Relaxed point defects in KTaN2 (R-3m)

Each is one defect in a periodic cell, named by the atoms that it adds and removes. Nearby atoms may have rearranged, and its site needn't be the most stable one. Unless it was free, the lattice is the bulk crystal's, which may come from another functional.

N in place of one K atom (K15N33Ta16, charge +1, atomic moments summing to 0.7 μB), loosely relaxed in r2SCAN:
64
Lattice="6.308 -3.6419 -6.3497 0 7.2838 -6.3497 6.308 3.6419 6.3497" pbc="T T T"
N 4.757 4.554 -10.56
N 7.907 4.568 -10.583
N 6.329 1.843 -10.541
Ta 9.338 5.382 -9.608
Ta 7.825 2.709 -9.45
Ta 3.247 5.474 -9.482
N 6.342 3.658 -8.428
K 6.264 1.775 -6.352
K 9.4 1.787 -6.351
K 6.237 7.261 -6.362
K 3.166 1.863 -6.338
K 4.708 4.539 -6.348
K 11.027 4.486 -6.29
K 7.906 4.563 -6.325
K 9.415 7.32 -6.267
N 3.234 -0.002 -4.286
N 7.847 2.716 -4.251
N 11.023 2.744 -4.296
N 1.58 2.775 -4.278
N 7.882 8.188 -4.335
N 6.339 -0.014 -4.221
N 9.535 -0.036 -4.197
N 4.74 2.738 -4.242
N 3.192 5.48 -4.236
N 6.329 5.451 -4.227
N 9.491 5.477 -4.237
N 4.738 8.261 -4.173
Ta 10.996 1.044 -3.352
Ta 11.04 6.381 -3.254
Ta 6.502 8.99 -3.319
Ta 4.661 0.921 -3.236
Ta 0.122 3.649 -3.18
Ta 6.372 3.631 -3.239
Ta 3.233 3.661 -3.173
Ta 4.692 6.361 -3.162
Ta 6.307 -1.795 -3.141
Ta 7.821 0.944 -3.129
Ta 9.543 3.681 -3.074
Ta 7.897 6.316 -3.103
N 4.729 -0.911 -2.086
N 7.908 -0.913 -2.081
N 3.17 1.827 -2.124
N 6.353 1.837 -2.083
N 9.503 1.85 -2.126
N 11.023 4.547 -2.091
N 1.582 4.561 -2.078
N 4.709 4.578 -2.084
N 7.9 4.566 -2.092
N 3.169 7.303 -2.085
N 6.379 7.325 -2.126
N 9.462 7.312 -2.117
N 5.715 10.315 -0.88
K 2.985 -0.004 -0.013
K 11.172 2.498 -0.022
K 1.52 2.623 -0.006
K 4.734 2.709 -0.028
K 7.94 2.782 -0.016
K 6.339 5.476 -0.031
K 7.753 8.41 0.003
N 6.284 3.625 2.138
Ta 7.825 4.557 3.21
N 7.932 2.735 4.153
N 6.357 5.509 4.174
N 4.896 3.027 4.611

N in place of one K atom (K15N33Ta16, charge -1, atomic moments summing to 0.7 μB), loosely relaxed in r2SCAN:
64
Lattice="6.308 -3.6419 -6.3497 0 7.2838 -6.3497 6.308 3.6419 6.3497" pbc="T T T"
N 7.916 4.546 -10.553
N 4.771 4.563 -10.552
N 6.3 1.831 -10.541
Ta 4.821 2.71 -9.537
Ta 7.924 2.818 -9.511
Ta 3.17 5.425 -9.509
N 6.317 3.652 -8.408
K 3.173 1.882 -6.358
K 6.317 1.81 -6.324
K 4.698 4.579 -6.346
K 7.889 4.588 -6.337
K 9.64 7.289 -6.299
K 10.993 4.476 -6.247
N 6.328 -0.006 -4.254
N 3.202 0.053 -4.317
N 4.757 2.748 -4.255
N 11.042 2.711 -4.301
N 1.612 2.797 -4.278
N 4.721 8.168 -4.259
N 9.475 -0.009 -4.24
N 7.904 2.755 -4.238
N 3.153 5.484 -4.231
N 6.313 5.478 -4.248
N 9.461 5.477 -4.216
N 7.909 8.201 -4.233
Ta 11.062 1.097 -3.286
Ta 6.275 -1.789 -3.158
Ta 1.629 0.88 -3.17
Ta 4.732 0.905 -3.215
Ta 6.274 3.627 -3.16
Ta 3.138 3.658 -3.193
Ta 4.771 6.38 -3.222
Ta 7.908 6.434 -3.173
Ta 7.911 0.895 -3.136
Ta 0.079 3.678 -3.111
Ta 9.383 3.705 -3.126
Ta 6.316 9.132 -3.042
N 4.763 -0.873 -2.083
N 7.879 -0.873 -2.082
N 3.173 1.83 -2.118
N 6.324 1.841 -2.098
N 9.492 1.834 -2.107
N 1.593 4.513 -2.06
N 4.756 4.558 -2.091
N 7.908 4.559 -2.072
N 11.053 4.555 -2.092
N 3.14 7.281 -2.072
N 6.315 7.287 -2.094
N 9.437 7.331 -2.074
N 5.681 10.015 -1.236
K 3.067 0.016 -0.002
K 6.331 0.027 0.016
K 1.498 2.549 0.006
K 11.128 2.586 -0.012
K 4.735 2.721 0.011
K 7.905 2.726 0.03
K 3.122 5.428 -0.02
K 6.363 5.493 -0.016
K 7.712 8.464 0.008
N 6.303 3.616 2.161
Ta 3.161 1.825 3.152
N 8.058 2.805 4.194
N 6.312 5.496 4.187
N 4.595 2.679 4.344

N in place of one Ta atom (K16N33Ta15, charge -2), loosely relaxed in r2SCAN:
64
Lattice="6.308 -3.6419 -6.3497 0 7.2838 -6.3497 6.308 3.6419 6.3497" pbc="T T T"
K 6.311 3.631 -12.67
N 6.308 1.831 -10.635
N 7.918 4.54 -10.62
N 4.721 4.556 -10.61
Ta 6.303 0.085 -9.55
Ta 4.738 2.764 -9.524
Ta 7.878 2.762 -9.525
N 6.308 3.668 -8.462
K 6.313 1.896 -6.311
K 1.586 4.531 -6.334
K 4.772 4.547 -6.295
K 7.843 4.548 -6.297
K 11.027 4.532 -6.336
N 4.502 2.623 -4.355
N 8.115 2.621 -4.353
N 3.11 -0.005 -4.329
N 9.503 -0.007 -4.335
N 3.158 5.471 -4.275
N 9.463 5.476 -4.278
N 6.31 5.677 -4.334
N 4.728 8.236 -4.262
N 7.895 8.239 -4.266
N 6.304 0.104 -4.21
N 1.52 2.696 -4.249
N 11.094 2.702 -4.246
Ta 4.511 0.902 -3.406
Ta 8.101 0.888 -3.405
Ta 3.235 3.644 -3.187
Ta 9.378 3.635 -3.197
Ta 4.798 6.232 -3.224
Ta 7.828 6.227 -3.22
Ta 3.178 8.981 -3.151
Ta 6.283 -1.711 -3.091
Ta 6.29 9.034 -3.106
Ta 9.395 8.99 -3.143
N 6.316 3.014 -2.581
N 4.74 -0.893 -2.112
N 7.888 -0.895 -2.127
N 3.173 1.796 -2.093
N 9.442 1.795 -2.099
N 1.537 4.582 -2.113
N 4.554 4.625 -2.067
N 8.064 4.625 -2.067
N 11.086 4.588 -2.109
N 3.103 7.317 -2.076
N 6.307 7.285 -2.075
N 9.507 7.316 -2.079
N 6.306 2.054 -1.943
K 6.303 5.421 -0.079
K 3.178 5.505 -0.071
K 9.438 5.509 -0.072
K 3.164 -0.012 -0.032
K 9.458 -0.011 -0.031
K 6.314 0.081 -0.009
K 1.551 2.733 -0.04
K 11.056 2.736 -0.038
K 4.671 2.772 0.059
K 7.945 2.775 0.055
N 6.308 3.675 2.091
Ta 4.811 4.592 3.169
Ta 7.811 4.601 3.158
N 4.745 2.726 4.246
N 7.88 2.719 4.248
N 6.307 5.425 4.285

N in place of one Ta atom (K16N33Ta15, charge -4, atomic moments summing to 1.5 μB), loosely relaxed in r2SCAN:
64
Lattice="6.308 -3.6419 -6.3497 0 7.2838 -6.3497 6.308 3.6419 6.3497" pbc="T T T"
N 4.672 4.541 -10.677
N 6.321 1.862 -10.635
N 7.874 4.548 -10.629
Ta 7.867 2.733 -9.534
N 6.309 3.643 -8.462
K 6.446 1.59 -6.483
K 4.627 4.793 -6.483
K 9.385 7.214 -6.352
K 4.717 -0.883 -6.321
K 3.31 1.925 -6.305
K 9.478 1.883 -6.292
K 1.591 4.532 -6.314
K 11.013 4.532 -6.326
K 6.343 7.305 -6.277
K 7.682 4.438 -6.167
N 5.558 3.203 -4.909
N 3.129 0.025 -4.252
N 6.337 0.011 -4.25
N 11.103 2.688 -4.26
N 9.458 5.442 -4.257
N 4.694 8.229 -4.262
N 7.877 8.284 -4.253
N 9.521 -0.003 -4.222
N 8.099 2.631 -4.232
N 1.553 2.706 -4.25
N 4.671 2.708 -4.179
N 3.173 5.463 -4.248
N 6.326 5.739 -4.235
Ta 9.549 9.005 -3.278
Ta 10.951 0.892 -3.162
Ta 7.818 1.04 -3.171
Ta 4.801 6.293 -3.169
Ta 11.057 6.3 -3.17
Ta 6.462 -1.786 -3.132
Ta 9.346 3.666 -3.113
Ta 7.837 6.273 -3.103
Ta 3.278 9.024 -3.121
Ta 6.434 9.132 -3.102
Ta 4.792 0.884 -2.976
Ta 3.186 3.743 -2.976
N 7.845 -0.977 -2.054
N 4.724 -0.913 -2.112
N 3.192 1.846 -2.05
N 1.596 4.587 -2.098
N 11.089 4.584 -2.099
N 9.526 7.346 -2.103
N 6.319 1.602 -1.994
N 9.5 1.815 -2.014
N 4.551 4.692 -1.985
N 8.1 4.683 -1.968
N 3.092 7.335 -2.047
N 6.335 7.325 -2.022
K 3.128 0.031 0.025
K 12.576 0.031 -0.001
K 4.817 2.778 0.011
K 7.865 2.777 -0.047
K 6.335 5.418 -0.046
K 1.646 2.716 0.056
N 6.339 3.651 2.136
Ta 7.933 4.534 3.104
Ta 6.281 7.148 3.159
N 4.711 2.736 4.303
N 7.839 2.769 4.322
N 6.324 5.529 4.318

N in place of one Ta atom (K16N33Ta15, charge -6), loosely relaxed in r2SCAN:
64
Lattice="6.308 -3.6419 -6.3497 0 7.2838 -6.3497 6.308 3.6419 6.3497" pbc="T T T"
N 6.332 1.852 -10.684
N 7.863 4.533 -10.697
N 4.694 4.582 -10.709
Ta 7.826 2.74 -9.592
Ta 3.332 5.438 -9.557
N 6.361 3.663 -8.493
K 4.703 -0.815 -6.365
K 3.157 1.846 -6.372
K 9.448 1.907 -6.432
K 1.643 4.559 -6.389
K 6.303 1.902 -6.339
K 4.808 4.544 -6.315
K 7.855 4.564 -6.317
N 6.376 -0.014 -4.386
N 8.118 2.675 -4.408
N 3.123 0.019 -4.293
N 4.572 2.642 -4.309
N 1.506 2.719 -4.344
N 11.101 2.699 -4.301
N 3.192 5.496 -4.342
N 9.491 5.486 -4.336
N 6.308 5.697 -4.348
N 4.723 8.29 -4.277
N 7.869 8.265 -4.291
N 9.515 0.02 -4.182
Ta 1.656 0.895 -3.253
Ta 7.878 0.959 -3.349
Ta 6.45 -1.802 -3.218
Ta 11.016 1.011 -3.158
Ta 4.81 1.052 -3.16
Ta 0.064 3.595 -3.215
Ta 9.306 3.639 -3.207
Ta 4.727 6.295 -3.249
Ta 7.759 6.278 -3.196
Ta 10.977 6.298 -3.193
Ta 3.295 3.64 -3.138
Ta 3.317 9.092 -3.077
N 6.588 1.641 -2.172
N 7.869 -0.983 -2.122
N 4.756 -0.947 -2.131
N 2.992 1.887 -2.099
N 9.521 1.895 -2.07
N 1.533 4.601 -2.131
N 11.08 4.633 -2.123
N 4.523 4.731 -2.075
N 8.045 4.671 -2.076
N 3.136 7.333 -2.1
N 6.37 7.298 -2.085
N 9.572 7.348 -2.111
N 5.505 1.936 -1.494
K 3.273 0.101 -0.072
K 7.77 2.766 -0.113
K 6.298 5.38 -0.131
K 6.338 0.02 -0.038
K 9.393 0.052 -0.022
K 1.561 2.751 -0.048
K 4.777 8.158 -0.008
K 4.481 3.028 0.237
N 6.309 3.651 2.108
Ta 6.452 1.84 3.125
N 4.703 2.75 4.338
N 7.863 2.773 4.275
N 6.283 5.543 4.277
K 6.302 3.676 6.311

N in place of one Ta atom (K16N33Ta15, charge -3, atomic moments summing to 0.7 μB), loosely relaxed in r2SCAN:
64
Lattice="6.308 -3.6419 -6.3497 0 7.2838 -6.3497 6.308 3.6419 6.3497" pbc="T T T"
N 6.296 1.855 -10.63
N 4.671 4.531 -10.648
N 7.872 4.547 -10.631
Ta 4.823 2.664 -9.544
Ta 6.456 5.472 -9.484
N 6.284 3.644 -8.457
K 6.435 1.623 -6.497
K 4.624 4.766 -6.484
K 4.709 -0.908 -6.316
K 3.286 1.916 -6.322
K 9.497 1.873 -6.285
K 11.004 4.541 -6.332
K 9.401 7.217 -6.346
K 6.346 7.304 -6.272
K 7.726 4.463 -6.208
N 5.668 3.267 -4.837
N 3.158 0.062 -4.257
N 11.093 2.685 -4.263
N 3.132 5.458 -4.251
N 6.319 5.711 -4.252
N 7.877 8.278 -4.263
N 6.312 0.001 -4.248
N 9.514 -0.017 -4.215
N 8.08 2.626 -4.248
N 1.574 2.722 -4.239
N 4.797 2.79 -4.196
N 9.438 5.434 -4.246
N 4.702 8.223 -4.239
Ta 1.664 0.907 -3.239
Ta 10.952 0.9 -3.155
Ta 7.803 1.039 -3.158
Ta 1.64 6.406 -3.185
Ta 9.495 8.962 -3.25
Ta 9.348 3.677 -3.125
Ta 4.855 6.3 -3.141
Ta 7.871 6.261 -3.097
Ta 3.268 9.063 -3.132
Ta 4.792 0.797 -2.963
Ta 3.123 3.775 -2.956
N 7.841 -0.972 -2.06
N 4.724 -0.927 -2.083
N 3.197 1.854 -2.078
N 1.592 4.603 -2.075
N 11.083 4.573 -2.098
N 3.074 7.334 -2.053
N 9.462 7.347 -2.085
N 6.296 1.61 -2.006
N 9.481 1.802 -2.031
N 4.555 4.662 -2.003
N 8.104 4.675 -1.968
N 6.302 7.292 -2.035
K 3.122 0.038 0.035
K 12.579 0.023 -0.01
K 4.804 2.767 -0.002
K 7.878 2.772 -0.043
K 6.341 5.413 -0.03
K 7.855 8.186 0.033
K 1.629 2.705 0.062
N 6.334 3.639 2.138
Ta 6.407 1.883 3.203
Ta 6.25 7.147 3.162
N 4.715 2.739 4.297
N 7.852 2.765 4.294
N 6.308 5.522 4.305

N in place of one Ta atom (K16N33Ta15, charge -5, atomic moments summing to 0.7 μB), loosely relaxed in r2SCAN:
64
Lattice="6.308 -3.6419 -6.3497 0 7.2838 -6.3497 6.308 3.6419 6.3497" pbc="T T T"
N 6.328 1.846 -10.675
N 7.85 4.525 -10.681
N 4.679 4.56 -10.696
Ta 7.802 2.808 -9.579
Ta 3.321 5.416 -9.551
N 6.351 3.649 -8.475
K 4.709 -0.836 -6.379
K 3.153 1.865 -6.374
K 6.294 1.884 -6.361
K 9.439 1.925 -6.441
K 1.644 4.589 -6.389
K 4.814 4.541 -6.311
K 7.859 4.559 -6.31
K 6.356 7.27 -6.332
N 6.365 -0.039 -4.383
N 1.51 2.736 -4.354
N 8.098 2.656 -4.385
N 3.139 0.024 -4.3
N 4.576 2.637 -4.292
N 11.109 2.683 -4.316
N 3.2 5.486 -4.333
N 9.486 5.478 -4.327
N 6.302 5.684 -4.322
N 7.871 8.245 -4.269
N 4.724 8.295 -4.278
N 9.494 -0.001 -4.203
Ta 7.953 0.997 -3.392
Ta 0.091 3.626 -3.251
Ta 6.435 -1.732 -3.197
Ta 1.658 0.877 -3.235
Ta 11.068 1.046 -3.181
Ta 4.769 1.052 -3.225
Ta 9.33 3.699 -3.16
Ta 4.706 6.288 -3.233
Ta 7.733 6.305 -3.197
Ta 10.975 6.315 -3.199
Ta 3.245 3.675 -3.148
Ta 3.322 9.111 -3.088
N 6.576 1.659 -2.185
N 7.864 -0.958 -2.103
N 4.759 -0.946 -2.13
N 3.01 1.879 -2.116
N 9.514 1.875 -2.099
N 1.538 4.57 -2.128
N 11.045 4.609 -2.139
N 4.523 4.701 -2.08
N 8.046 4.662 -2.073
N 3.133 7.327 -2.109
N 6.367 7.306 -2.074
N 9.576 7.351 -2.098
N 5.541 1.841 -1.465
K 3.274 0.101 -0.063
K 1.559 2.729 -0.054
K 7.792 2.748 -0.093
K 6.313 5.391 -0.126
K 9.415 0.048 -0.033
K 12.606 0.032 -0.031
K 4.769 8.163 -0.007
K 4.494 3.066 0.206
N 6.313 3.65 2.093
Ta 6.425 1.846 3.137
N 4.719 2.728 4.325
N 7.862 2.788 4.269
N 6.283 5.527 4.26

N in place of one Ta atom (K16N33Ta15, charge +1, atomic moments summing to 0.7 μB), loosely relaxed in r2SCAN:
64
Lattice="6.308 -3.6419 -6.3497 0 7.2838 -6.3497 6.308 3.6419 6.3497" pbc="T T T"
N 6.281 1.83 -10.602
N 4.73 4.553 -10.603
N 7.87 4.55 -10.602
Ta 4.82 2.75 -9.504
N 6.253 3.66 -8.444
K 4.621 4.611 -6.439
K 7.85 -0.894 -6.33
K 3.326 1.855 -6.255
K 6.362 1.853 -6.298
K 7.855 4.476 -6.305
K 10.992 4.57 -6.322
K 6.369 7.111 -6.262
K 9.463 7.271 -6.346
N 3.134 -0.032 -4.271
N 9.48 -0.044 -4.276
N 8.102 2.595 -4.344
N 1.605 2.708 -4.305
N 11.082 2.716 -4.285
N 3.07 5.472 -4.265
N 4.774 8.161 -4.31
N 7.901 8.203 -4.259
N 6.253 0.003 -4.235
N 4.904 3.063 -4.201
N 6.055 5.115 -4.209
N 9.385 5.464 -4.245
N 5.389 4.148 -3.583
Ta 6.31 -1.839 -3.207
Ta 9.406 -1.68 -3.181
Ta 1.637 0.885 -3.19
Ta 2.934 3.624 -3.17
Ta 12.468 3.613 -3.188
Ta 1.62 6.377 -3.25
Ta 4.679 6.577 -3.152
Ta 7.866 1.001 -3.081
Ta 9.365 3.666 -3.112
Ta 4.858 0.851 -3.005
Ta 8.029 6.322 -3.006
N 4.849 4.459 -2.366
N 7.902 -0.973 -2.096
N 4.735 -0.881 -2.085
N 3.123 1.836 -2.133
N 9.459 1.81 -2.086
N 1.596 4.554 -2.082
N 11.087 4.559 -2.097
N 3.153 7.236 -2.084
N 6.268 7.283 -2.133
N 9.447 7.278 -2.079
N 6.342 1.565 -1.974
N 8.122 4.653 -1.975
K 4.772 2.723 -0.068
K 7.848 2.751 -0.059
K 6.338 5.414 -0.072
K 3.13 0.03 -0.01
K 11.028 2.735 -0.018
K 3.26 5.394 -0.04
K 7.823 8.194 -0.016
N 6.296 3.629 2.079
Ta 9.42 1.845 3.042
Ta 6.347 1.82 3.132
Ta 4.79 4.535 3.15
N 4.734 2.73 4.215
N 7.889 2.736 4.226
N 6.294 5.458 4.225
K 6.29 3.646 6.314

K in place of one N atom (K17N31Ta16, charge +4), loosely relaxed in r2SCAN:
64
Lattice="6.308 -3.6419 -6.3497 0 7.2838 -6.3497 6.308 3.6419 6.3497" pbc="T T T"
N 7.829 4.516 -10.55
N 6.311 1.902 -10.535
N 4.793 4.516 -10.55
Ta 3.158 5.46 -9.52
K 6.31 3.651 -7.916
K 6.309 1.613 -6.188
K 4.549 4.663 -6.182
K 8.076 4.657 -6.183
N 6.313 0.052 -4.348
N 3.201 5.436 -4.342
N 9.422 5.435 -4.342
N 3.159 -0.002 -4.214
N 9.467 -0.004 -4.214
N 1.576 2.729 -4.212
N 4.727 2.727 -4.247
N 7.894 2.725 -4.248
N 11.042 2.726 -4.212
N 6.313 5.475 -4.243
N 4.735 8.196 -4.212
N 7.892 8.197 -4.211
Ta 6.311 -1.551 -3.436
Ta 1.81 6.244 -3.43
Ta 10.811 6.242 -3.427
Ta 9.461 -1.811 -3.169
Ta 0.017 3.638 -3.151
Ta 6.316 3.642 -3.16
Ta 4.678 0.958 -3.113
Ta 7.938 0.971 -3.114
Ta 3.185 3.57 -3.108
Ta 9.458 3.57 -3.107
Ta 4.795 6.401 -3.113
Ta 7.822 6.394 -3.112
N 4.811 -0.925 -2.137
N 7.813 -0.927 -2.139
N 3.177 1.832 -2.079
N 6.313 1.817 -2.116
N 9.448 1.831 -2.078
N 1.604 4.621 -2.134
N 4.733 4.554 -2.115
N 7.887 4.557 -2.115
N 11.011 4.62 -2.135
N 3.102 7.229 -2.128
N 9.523 7.232 -2.126
N 6.311 7.261 -2.084
K 6.313 0.016 0.008
K 3.168 0.06 -0.039
K 9.453 0.058 -0.04
K 1.644 2.709 -0.037
K 4.761 2.745 0.028
K 7.865 2.746 0.028
K 10.982 2.708 -0.037
K 6.31 5.441 0.027
K 3.17 5.456 0.005
K 9.449 5.459 0.007
K 4.785 8.153 -0.035
K 7.839 8.157 -0.037
N 6.312 3.644 2.117
Ta 6.31 1.857 3.162
Ta 4.759 4.543 3.155
Ta 7.863 4.537 3.161
N 4.72 2.724 4.253
N 7.903 2.727 4.253
N 6.313 5.485 4.257
K 6.309 3.642 6.319

Ta in place of one N atom (K16N31Ta17, charge +2), loosely relaxed in r2SCAN:
64
Lattice="6.308 -3.6419 -6.3497 0 7.2838 -6.3497 6.308 3.6419 6.3497" pbc="T T T"
N 4.797 4.572 -10.876
N 7.922 4.504 -10.593
Ta 9.473 5.438 -9.46
N 4.824 5.679 -8.348
Ta 4.869 3.196 -8.169
K 4.748 -0.792 -6.405
K 7.806 4.555 -6.363
K 6.293 7.234 -6.362
K 3.217 7.278 -6.353
K 9.488 1.884 -6.304
K 1.647 4.552 -6.35
K 6.561 1.679 -6.146
K 4.688 4.72 -5.889
N 0.234 5.355 -4.453
N 9.356 5.41 -4.353
N 4.754 8.2 -4.256
N 6.304 -0.013 -4.176
N 9.476 0.065 -4.231
N 1.617 2.734 -4.203
N 4.74 2.721 -4.223
N 7.91 2.803 -4.183
N 11.065 2.782 -4.188
N 7.938 8.174 -4.25
N 3.232 -0.014 -4.138
N 3.167 5.487 -4.134
N 6.31 5.452 -4.134
Ta 11.164 6.317 -4.135
Ta 6.31 -1.79 -3.283
Ta 1.586 6.386 -3.271
Ta 10.979 0.995 -3.172
Ta 4.753 1.13 -3.215
Ta 0.137 3.584 -3.194
Ta 9.42 3.704 -3.241
Ta 7.877 6.48 -3.172
Ta 7.911 0.868 -3.086
Ta 4.74 6.404 -3.083
Ta 3.167 3.707 -2.969
Ta 6.423 3.728 -3.037
N 7.903 -0.921 -2.119
N 6.326 1.814 -2.059
N 9.497 1.835 -2.079
N 1.583 4.547 -2.053
N 11.144 4.919 -2.126
N 3.167 7.34 -2.071
N 6.307 7.339 -2.09
N 3.238 1.848 -2.04
N 7.936 4.522 -2.031
N 4.739 4.582 -1.998
N 9.257 7.272 -1.942
K 0.152 0.059 -0.192
K 9.369 0.032 -0.117
K 4.747 8.101 -0.123
K 1.64 2.693 0.044
K 7.918 2.703 0.038
K 6.341 5.512 0.039
K 4.784 2.761 0.065
K 9.356 5.378 0.142
N 6.377 3.662 2.117
Ta 6.239 1.85 3.169
Ta 9.421 1.847 3.205
Ta 7.884 4.522 3.168
N 4.757 2.737 4.243
N 7.941 2.735 4.244
N 6.352 5.51 4.251

Ta in place of one N atom (K16N31Ta17, charge +4), loosely relaxed in r2SCAN:
64
Lattice="6.308 -3.6419 -6.3497 0 7.2838 -6.3497 6.308 3.6419 6.3497" pbc="T T T"
N 6.394 1.769 -10.624
N 7.925 4.542 -10.593
N 4.921 4.43 -10.291
Ta 4.739 4.438 -8.305
K 6.319 1.84 -6.374
K 3.227 1.747 -6.314
K 9.469 1.823 -6.33
K 7.867 4.543 -6.348
K 6.387 7.284 -6.325
K 4.711 4.615 -5.759
N 6.334 0.113 -4.385
N 3.177 0.017 -4.28
N 9.362 5.426 -4.343
N 7.898 8.164 -4.283
N 9.512 0.014 -4.235
N 1.647 2.708 -4.231
N 7.923 2.72 -4.245
N 11.087 2.679 -4.247
N 4.765 2.751 -4.173
N 3.147 5.476 -4.212
N 6.301 5.457 -4.161
N 4.759 8.173 -4.216
Ta 11.026 6.004 -3.471
Ta 6.549 -1.533 -3.422
Ta 1.748 6.28 -3.255
Ta 1.563 0.974 -3.18
Ta 8.02 0.987 -3.19
Ta 7.872 6.282 -3.154
Ta 3.189 9.086 -3.151
Ta 6.212 9.089 -3.15
Ta 4.798 0.951 -3.109
Ta 9.42 3.547 -3.133
Ta 0.028 3.576 -3.136
Ta 3.156 3.556 -3.06
Ta 6.277 3.616 -3.096
Ta 4.81 6.372 -3.033
N 11.077 4.493 -2.164
N 4.925 -0.85 -2.081
N 7.931 -0.885 -2.145
N 3.165 1.811 -2.069
N 6.336 1.81 -2.098
N 9.47 1.832 -2.082
N 7.932 4.535 -2.097
N 1.605 4.569 -2.103
N 3.134 7.277 -2.095
N 6.31 7.284 -2.077
N 4.759 4.544 -2.037
N 9.392 7.14 -1.975
K 0.042 -0.009 -0.023
K 3.193 -0.001 -0.021
K 9.507 0.001 -0.04
K 4.76 2.704 0.043
K 7.849 2.741 -0.023
K 11.062 2.694 -0.031
K 1.663 2.751 -0.032
K 6.381 5.457 0.033
K 4.73 8.106 -0.025
K 7.872 8.166 0.002
N 6.323 3.637 2.116
Ta 9.188 1.981 2.987
Ta 4.801 4.545 3.081
N 7.912 2.725 4.239
N 4.763 2.704 4.259
N 6.348 5.447 4.264

Ta in place of one N atom (K16N31Ta17, charge +6), loosely relaxed in r2SCAN:
64
Lattice="6.308 -3.6419 -6.3497 0 7.2838 -6.3497 6.308 3.6419 6.3497" pbc="T T T"
Ta 6.314 3.668 -10.84
N 4.685 4.583 -10.581
N 7.95 4.576 -10.593
N 6.313 1.805 -10.528
K 4.733 -0.9 -6.321
K 7.892 -0.901 -6.321
K 1.583 4.552 -6.317
K 11.043 4.551 -6.317
K 3.164 7.282 -6.329
K 9.46 7.283 -6.325
K 6.312 1.798 -6.249
K 4.72 4.557 -6.236
K 7.907 4.556 -6.232
N 3.178 -0.006 -4.212
N 6.313 0.002 -4.18
N 9.447 -0.007 -4.215
N 1.569 2.745 -4.22
N 4.725 2.718 -4.206
N 7.898 2.719 -4.202
N 11.048 2.748 -4.215
N 3.166 5.461 -4.184
N 6.313 5.486 -4.206
N 9.461 5.465 -4.182
N 4.716 8.17 -4.217
N 7.911 8.177 -4.217
Ta 4.828 6.382 -3.156
Ta 4.681 0.991 -3.144
Ta 7.934 0.995 -3.14
Ta 3.233 3.575 -3.077
Ta 6.314 3.617 -3.053
Ta 9.413 3.573 -3.08
Ta 7.795 6.371 -3.142
Ta 1.9 6.188 -2.952
Ta 10.728 6.189 -2.951
Ta 6.309 -1.45 -2.929
N 3.146 1.816 -2.095
N 6.316 1.84 -2.075
N 9.477 1.815 -2.094
N 4.743 4.534 -2.08
N 7.876 4.541 -2.081
N 6.312 7.297 -2.095
N 4.716 -0.894 -2.005
N 7.911 -0.905 -2.007
N 1.597 4.528 -2.011
N 11.018 4.53 -2.008
N 3.176 7.302 -2.012
N 9.449 7.302 -2.013
K 4.717 2.707 0.012
K 7.908 2.716 0.011
K 6.307 5.482 -0.018
K 6.318 0.061 0.071
K 3.209 5.452 0.072
K 9.412 5.453 0.073
N 6.311 3.645 2.06
Ta 4.724 4.56 3.039
Ta 7.891 4.564 3.046
Ta 6.313 1.815 3.08
Ta 3.239 1.869 3.223
Ta 9.373 1.866 3.217
Ta 6.322 7.164 3.196
N 4.739 2.718 4.174
N 7.881 2.719 4.179
N 6.313 5.473 4.183
K 6.304 3.651 5.69

Ta in place of one N atom (K16N31Ta17, charge +8), loosely relaxed in r2SCAN:
64
Lattice="6.308 -3.6419 -6.3497 0 7.2838 -6.3497 6.308 3.6419 6.3497" pbc="T T T"
N 7.886 4.518 -10.562
N 4.938 4.054 -10.292
N 5.16 1.994 -8.376
Ta 4.686 3.916 -8.356
N 4.821 5.972 -8.421
K 7.81 4.517 -6.407
K 3.2 7.217 -6.376
K 6.298 7.248 -6.369
K 3.141 1.781 -6.295
K 6.51 1.73 -6.211
K 4.776 4.567 -5.807
N 0.365 5.386 -4.463
N 9.228 5.437 -4.41
N 6.315 -0.002 -4.312
N 7.863 8.218 -4.251
N 3.196 -0.006 -4.224
N 9.503 0.012 -4.19
N 1.657 2.694 -4.207
N 4.766 2.684 -4.166
N 7.871 2.691 -4.239
N 3.239 5.41 -4.198
N 4.73 8.179 -4.217
N 6.28 5.442 -4.133
N 11.085 3.407 -4.027
Ta 11.166 5.643 -3.921
Ta 6.446 -1.609 -3.369
Ta 1.804 6.22 -3.315
Ta 7.86 6.311 -3.274
Ta 4.727 1.016 -3.155
Ta 0.286 3.543 -3.153
Ta 9.234 3.555 -3.238
Ta 3.114 9.022 -3.212
Ta 6.247 9.041 -3.193
Ta 7.968 0.915 -3.11
Ta 4.808 6.42 -3.07
Ta 3.264 3.577 -2.968
Ta 6.274 3.631 -2.99
N 7.85 -0.93 -2.149
N 3.232 1.781 -2.065
N 6.317 1.777 -2.095
N 9.46 1.86 -2.127
N 1.677 4.572 -2.083
N 7.916 4.567 -2.095
N 3.147 7.279 -2.117
N 6.27 7.34 -2.102
N 4.767 4.517 -1.997
N 9.176 7.39 -1.995
K 4.691 8.168 -0.236
K 11.037 2.819 -0.083
K 0.085 0.059 -0.04
K 9.444 0.071 0.003
K 1.701 2.702 0.007
K 7.841 2.75 0.013
K 7.902 8.143 -0.033
K 4.772 2.696 0.093
K 3.255 5.491 0.073
K 6.314 5.539 0.062
N 6.279 3.69 2.142
Ta 9.2 1.981 3.122
Ta 7.804 4.551 3.142
Ta 4.724 4.391 3.274
N 7.871 2.763 4.237
N 6.351 5.502 4.239
N 4.743 2.764 4.281
